Relaxed surfaces of AlIr2O6 (P42/mnm)

Miller indices refer to the conventional cell with roughly a = 4.5 Å, c = 9.1 Å. A slab's termination, or an adsorbate's site, needn't be the most stable one. Unless it was free, the lattice is the bulk crystal's, which may come from another functional.

A (110) slab (6 Al, 12 Ir and 36 O atoms), relaxed in RPBE:
54
Lattice="6.3988 0 0 0 9.2539 0 0 0 23.2462" pbc="T T F"
O 0 0 7.222
O 0 3.079 7.18
O 0 6.175 7.18
O 1.993 1.463 8.305
O 4.406 1.463 8.305
Al 0 4.627 8.271
O 1.973 4.627 8.329
O 4.425 4.627 8.329
O 1.993 7.791 8.305
O 4.406 7.791 8.305
Ir 0 1.573 8.363
Ir 0 7.681 8.363
Ir 3.199 3.051 8.484
Ir 3.199 6.203 8.484
Al 3.199 0 8.572
O 0 0 9.663
O 0 3.134 9.656
O 0 6.12 9.656
O 3.199 0 10.374
O 3.199 3.139 10.4
O 3.199 6.114 10.4
Al 0 0 11.623
O 1.229 1.495 11.623
O 5.169 1.495 11.623
Ir 3.199 1.563 11.623
Ir 0 3.064 11.623
O 1.282 4.627 11.623
Al 3.199 4.627 11.623
O 5.117 4.627 11.623
Ir 0 6.19 11.623
Ir 3.199 7.691 11.623
O 1.229 7.759 11.623
O 5.169 7.759 11.623
O 3.199 3.139 12.847
O 3.199 6.114 12.847
O 3.199 0 12.872
O 0 0 13.584
O 0 3.134 13.59
O 0 6.12 13.59
Al 3.199 0 14.674
Ir 3.199 3.051 14.762
Ir 3.199 6.203 14.762
O 1.993 1.463 14.942
O 4.406 1.463 14.942
Ir 0 1.573 14.883
O 1.973 4.627 14.917
O 4.425 4.627 14.917
Ir 0 7.681 14.883
O 1.993 7.791 14.942
O 4.406 7.791 14.942
Al 0 4.627 14.975
O 0 0 16.024
O 0 3.079 16.066
O 0 6.175 16.066

A (110) slab with O added as an adsorbate (6 Al, 12 Ir and 37 O atoms), relaxed in RPBE with the first 33 atoms held:
55
Lattice="6.3988 0 0 0 9.2539 0 0 0 23.2462" pbc="T T F"
O 0 3.079 5.93
O 0 6.175 5.93
O 0 0 5.972
Al 0 4.627 7.021
O 1.993 1.463 7.055
O 4.406 1.463 7.055
Ir 0 1.573 7.113
O 1.973 4.627 7.079
O 4.425 4.627 7.079
Ir 0 7.681 7.113
O 1.993 7.791 7.055
O 4.406 7.791 7.055
Ir 3.199 3.051 7.234
Ir 3.199 6.203 7.234
Al 3.199 0 7.322
O 0 0 8.413
O 0 3.134 8.406
O 0 6.12 8.406
O 3.199 0 9.124
O 3.199 3.139 9.15
O 3.199 6.114 9.15
Al 0 0 10.373
O 1.229 1.495 10.373
O 5.169 1.495 10.373
Ir 3.199 1.563 10.373
Ir 0 3.064 10.373
O 1.282 4.627 10.373
Al 3.199 4.627 10.373
O 5.117 4.627 10.373
Ir 0 6.19 10.373
Ir 3.199 7.691 10.373
O 1.229 7.759 10.373
O 5.169 7.759 10.373
O 3.199 3.132 11.642
O 3.199 6.124 11.59
O 3.199 9.247 11.608
O 0 0.017 12.33
O 0 3.144 12.328
O 0 6.142 12.336
Al 3.2 0.037 13.402
Ir 3.199 6.242 13.497
O 1.999 1.496 13.629
O 4.4 1.496 13.629
Ir 0 1.598 13.603
O 1.966 4.653 13.596
O 4.433 4.654 13.595
Ir 0 7.703 13.631
Ir 3.2 3.103 13.734
Al 0 4.652 13.702
O 1.997 7.823 13.691
O 4.402 7.823 13.691
O 0 0.03 14.751
O 0 3.106 14.785
O 0 6.195 14.805
O 3.2 3.111 15.486

A (110) slab with Cl added as an adsorbate (6 Al, 1 Cl, 12 Ir and 36 O atoms), relaxed in RPBE with the first 33 atoms held:
55
Lattice="6.3988 0 0 0 9.2539 0 0 0 23.2462" pbc="T T F"
O 0 3.079 5.93
O 0 6.175 5.93
O 0 0 5.972
Al 0 4.627 7.021
O 1.993 1.463 7.055
O 4.406 1.463 7.055
Ir 0 1.573 7.113
O 1.973 4.627 7.079
O 4.425 4.627 7.079
Ir 0 7.681 7.113
O 1.993 7.791 7.055
O 4.406 7.791 7.055
Ir 3.199 3.051 7.234
Ir 3.199 6.203 7.234
Al 3.199 0 7.322
O 0 0 8.413
O 0 3.134 8.406
O 0 6.12 8.406
O 3.199 0 9.124
O 3.199 3.139 9.15
O 3.199 6.114 9.15
Al 0 0 10.373
O 1.229 1.495 10.373
O 5.169 1.495 10.373
Ir 3.199 1.563 10.373
Ir 0 3.064 10.373
O 1.282 4.627 10.373
Al 3.199 4.627 10.373
O 5.117 4.627 10.373
Ir 0 6.19 10.373
Ir 3.199 7.691 10.373
O 1.229 7.759 10.373
O 5.169 7.759 10.373
O 3.199 0.007 11.611
O 3.199 3.13 11.592
O 3.199 6.119 11.618
O 0 3.122 12.337
O 0 6.112 12.333
O 0 9.249 12.328
Al 3.199 9.229 13.413
Ir 3.199 3.036 13.499
Ir 0 1.564 13.634
O 1.965 4.597 13.624
O 4.434 4.597 13.624
Ir 3.199 6.17 13.646
Ir 0 7.671 13.61
O 1.988 7.778 13.632
O 4.411 7.778 13.632
O 1.995 1.45 13.685
O 4.404 1.45 13.685
Al 0 4.611 13.715
O 0 3.065 14.811
O 0 6.171 14.788
O 0 9.239 14.757
Cl 3.199 6.163 15.933
